Relaxed structures: P63/mmc Tm(10-11) on Im-3m W(110)

2 cells of Tm(10-11) on 6 of W(110), with [2-1-1-3] along [001]; the film is strained by −0.4% and −4.8% in the plane and +1.9% along its normal. The learned potential PET-MAD placed the film on the substrate, for up to three pairs of terminations. DFT then relaxed up to 6 Å on each side of the interface, with the rest of the substrate held and the rest of the film rigid, and the same atoms of each slab alone.

The interface (Tm20W36), relaxed in r2SCAN+rVV10:
56
Lattice="-3.6475 -5.1584 0 4.5594 -5.1584 0 0 0 38.4" pbc="T T F"
W 1.825 -9.024 6.527
W -1.823 -6.445 6.527
W 0.913 -6.445 6.527
W 3.648 -6.445 6.527
W 0.001 -3.866 6.527
W 2.737 -3.866 6.527
W 0.001 -7.736 8.679
W -3.646 -5.157 8.679
W -0.911 -5.157 8.679
W 1.825 -5.157 8.679
W -1.823 -2.578 8.679
W 0.913 -2.578 8.679
W -1.824 -6.448 10.906
W 0.912 -6.448 10.906
W -2.736 -3.869 10.906
W 0 -3.869 10.906
W 2.736 -3.869 10.906
W -0.912 -1.29 10.906
W -0.003 -7.736 13.145
W -0.913 -5.157 13.143
W 1.822 -5.156 13.142
W 4.556 -5.16 13.141
W -1.824 -2.58 13.148
W 0.911 -2.579 13.145
W 1.828 -9.019 15.367
W -1.832 -6.448 15.38
W 0.905 -6.449 15.37
W 3.646 -6.445 15.379
W 0.003 -3.868 15.39
W 2.731 -3.876 15.377
W 0.014 -7.652 17.526
W 4.519 -5.195 17.605
W -0.911 -5.147 17.579
W 1.856 -5.146 17.627
W -1.847 -2.65 17.55
W 0.905 -2.595 17.625
Tm 0.009 -8.81 20.08
Tm -2.139 -6.185 20.08
Tm 2.754 -6.681 20.232
Tm 0.339 -4.152 20.24
Tm 0.056 -6.53 22.865
Tm -2.23 -3.928 22.861
Tm 2.612 -4.529 23.187
Tm 0.349 -1.942 23.169
Tm 2.338 -6.889 25.501
Tm 0.059 -4.31 25.501
Tm -1 -7.421 25.924
Tm -3.28 -4.842 25.924
Tm 2.343 -4.671 28.385
Tm 0.063 -2.092 28.385
Tm 1.277 -7.797 28.824
Tm -1.003 -5.218 28.824
Tm 0.943 -10.2 31.11
Tm -1.336 -7.621 31.11
Tm 1.274 -5.657 31.559
Tm -1.006 -3.078 31.559

The strained slab of P63/mmc Tm(10-11) alone (Tm20), relaxed in r2SCAN+rVV10:
20
Lattice="-3.6475 -5.1584 0 4.5594 -5.1584 0 0 0 25.6" pbc="T T F"
Tm -0.044 -8.696 7.246
Tm -2.323 -6.117 7.244
Tm 2.638 -6.7 7.638
Tm 0.358 -4.121 7.638
Tm 0.017 -6.522 9.831
Tm -2.264 -3.943 9.831
Tm 2.594 -4.489 10.271
Tm 0.315 -1.91 10.271
Tm 2.275 -6.923 12.583
Tm -0.004 -4.344 12.583
Tm -1.063 -7.455 13.006
Tm -3.343 -4.876 13.006
Tm 2.28 -4.704 15.467
Tm 0 -2.125 15.467
Tm 1.214 -7.831 15.906
Tm -1.066 -5.252 15.906
Tm 0.88 -10.233 18.192
Tm -1.399 -7.654 18.192
Tm 1.211 -5.691 18.641
Tm -1.069 -3.112 18.641
